Relaxed structures: Cs2Sn2Cl5I

In Cs2Sn2Cl5I, a fraction x of the Cl atoms was replaced by Br. Every composition used one cell of 10 atoms with 5 of these sites, and the atoms and the lattice relaxed.

Cs2Sn2Cl5I (Amm2), relaxed in LDA (CP2K):
{"group": "Amm2", "cell": {"a": 5.469, "b": 11.533, "c": 10.768}, "sites": [["Cl", "2b", 0.5, 0, 0.1912], ["Cl", "4d", 0, 0.2217, 0.2272], ["Cl", "4e", 0.5, 0.1975, 0.4666], ["Cs", "2a", 0, 0, 0.002], ["Cs", "2a", 0, 0, 0.4684], ["I", "2b", 0.5, 0, 0.7628], ["Sn", "4e", 0.5, 0.2352, 0.2278]]}

Cs2Sn2Br2Cl3I (Amm2), relaxed in PBEsol (our DFT code):
{"group": "Amm2", "cell": {"a": 5.829, "b": 11.583, "c": 10.905}, "sites": [["Br", "4d", 0, 0.2341, 0.2276], ["Cl", "2b", 0.5, 0, 0.1734], ["Cl", "4e", 0.5, 0.1895, 0.4634], ["Cs", "2a", 0, 0, 0.4916], ["Cs", "2a", 0, 0, 0.994], ["I", "2b", 0.5, 0, 0.7685], ["Sn", "4e", 0.5, 0.2331, 0.2291]]}

Cs2Sn2Br2Cl3I (Amm2), relaxed in r2SCAN (our DFT code):
{"group": "Amm2", "cell": {"a": 5.908, "b": 11.734, "c": 11.218}, "sites": [["Br", "4d", 0, 0.231, 0.2311], ["Cl", "2b", 0.5, 0, 0.1763], ["Cl", "4e", 0.5, 0.186, 0.4538], ["Cs", "2a", 0, 0, 0.4925], ["Cs", "2a", 0, 0, 0.9947], ["I", "2b", 0.5, 0, 0.7702], ["Sn", "4e", 0.5, 0.2306, 0.2321]]}

Cs2Sn2Br2Cl3I (Amm2), relaxed in LDA (CP2K):
{"group": "Amm2", "cell": {"a": 5.815, "b": 11.36, "c": 10.586}, "sites": [["Br", "4d", 0, 0.2352, 0.2293], ["Cl", "2b", 0.5, 0, 0.1602], ["Cl", "4e", 0.5, 0.1766, 0.465], ["Cs", "2a", 0, 0, 0.4961], ["Cs", "2a", 0, 0, 0.9924], ["I", "2b", 0.5, 0, 0.7739], ["Sn", "4e", 0.5, 0.2319, 0.2282]]}

Cs2Sn2Br3Cl2I (Amm2), unstable to distortion according to a learned potential, relaxed in PBEsol (our DFT code):
{"group": "Amm2", "cell": {"a": 5.493, "b": 11.973, "c": 11.559}, "sites": [["Br", "2b", 0.5, 0, 0.2112], ["Br", "4e", 0.5, 0.2242, 0.4743], ["Cl", "4d", 0, 0.2233, 0.2256], ["Cs", "2a", 0, 0, 0.0004], ["Cs", "2a", 0, 0, 0.4489], ["I", "2b", 0.5, 0, 0.7536], ["Sn", "4e", 0.5, 0.2432, 0.227]]}

Cs2Sn2Br3Cl2I (Amm2), unstable to distortion according to a learned potential, relaxed in r2SCAN (our DFT code):
{"group": "Amm2", "cell": {"a": 5.539, "b": 12.139, "c": 11.809}, "sites": [["Br", "2b", 0.5, 0, 0.2175], ["Br", "4e", 0.5, 0.2336, 0.4665], ["Cl", "4d", 0, 0.2237, 0.2305], ["Cs", "2a", 0, 0, 0.4549], ["Cs", "2a", 0, 0, 0.9979], ["I", "2b", 0.5, 0, 0.7403], ["Sn", "4e", 0.5, 0.242, 0.2315]]}

Cs2Sn2Br3Cl2I (Amm2), unstable to distortion according to a learned potential, relaxed in LDA (CP2K):
{"group": "Amm2", "cell": {"a": 5.423, "b": 11.815, "c": 11.417}, "sites": [["Br", "2b", 0.5, 0, 0.2063], ["Br", "4e", 0.5, 0.2119, 0.4749], ["Cl", "4d", 0, 0.2203, 0.2229], ["Cs", "2a", 0, 0, 0.0042], ["Cs", "2a", 0, 0, 0.443], ["I", "2b", 0.5, 0, 0.7677], ["Sn", "4e", 0.5, 0.2449, 0.2255]]}

Cs2Sn2Br4ClI (Amm2), relaxed in PBEsol (our DFT code):
{"group": "Amm2", "cell": {"a": 5.811, "b": 11.515, "c": 11.42}, "sites": [["Br", "4d", 0, 0.2328, 0.2226], ["Br", "4e", 0.5, 0.1999, 0.4722], ["Cl", "2b", 0.5, 0, 0.1657], ["Cs", "2a", 0, 0, 0.5067], ["Cs", "2a", 0, 0, 0.9923], ["I", "2b", 0.5, 0, 0.7663], ["Sn", "4e", 0.5, 0.2333, 0.2235]]}

Cs2Sn2Br4ClI (Amm2), relaxed in r2SCAN (our DFT code):
{"group": "Amm2", "cell": {"a": 5.888, "b": 11.713, "c": 11.671}, "sites": [["Br", "4d", 0, 0.2299, 0.2249], ["Br", "4e", 0.5, 0.1967, 0.4616], ["Cl", "2b", 0.5, 0, 0.1756], ["Cs", "2a", 0, 0, 0.5009], ["Cs", "2a", 0, 0, 0.994], ["I", "2b", 0.5, 0, 0.7664], ["Sn", "4e", 0.5, 0.2315, 0.229]]}

Cs2Sn2Br4ClI (Amm2), relaxed in LDA (CP2K):
{"group": "Amm2", "cell": {"a": 5.799, "b": 11.246, "c": 11.213}, "sites": [["Br", "4d", 0, 0.2317, 0.2246], ["Br", "4e", 0.5, 0.1873, 0.473], ["Cl", "2b", 0.5, 0, 0.1491], ["Cs", "2a", 0, 0, 0.5121], ["Cs", "2a", 0, 0, 0.9902], ["I", "2b", 0.5, 0, 0.7748], ["Sn", "4e", 0.5, 0.2315, 0.2232]]}

Cs2Sn2Br5I (Amm2), unstable to distortion according to a learned potential, relaxed in PBEsol (our DFT code):
{"group": "Amm2", "cell": {"a": 5.8, "b": 11.844, "c": 11.421}, "sites": [["Br", "2b", 0.5, 0, 0.1843], ["Br", "4d", 0, 0.2371, 0.2233], ["Br", "4e", 0.5, 0.2039, 0.4735], ["Cs", "2a", 0, 0, 0.4806], ["Cs", "2a", 0, 0, 0.9918], ["I", "2b", 0.5, 0, 0.7659], ["Sn", "4e", 0.5, 0.2416, 0.2257]]}

Cs2Sn2Br5I (Amm2), unstable to distortion according to a learned potential, relaxed in r2SCAN (our DFT code):
{"group": "Amm2", "cell": {"a": 5.869, "b": 12.014, "c": 11.674}, "sites": [["Br", "2b", 0.5, 0, 0.188], ["Br", "4d", 0, 0.2356, 0.2258], ["Br", "4e", 0.5, 0.2053, 0.4655], ["Cs", "2a", 0, 0, 0.4803], ["Cs", "2a", 0, 0, 0.9911], ["I", "2b", 0.5, 0, 0.7626], ["Sn", "4e", 0.5, 0.2396, 0.2316]]}

Cs2Sn2Br5I (Amm2), unstable to distortion according to a learned potential, relaxed in LDA (CP2K):
{"group": "Amm2", "cell": {"a": 5.794, "b": 11.609, "c": 11.182}, "sites": [["Br", "2b", 0.5, 0, 0.1661], ["Br", "4d", 0, 0.2389, 0.2212], ["Br", "4e", 0.5, 0.1873, 0.4729], ["Cs", "2a", 0, 0, 0.4962], ["Cs", "2a", 0, 0, 0.9901], ["I", "2b", 0.5, 0, 0.7761], ["Sn", "4e", 0.5, 0.2407, 0.2254]]}
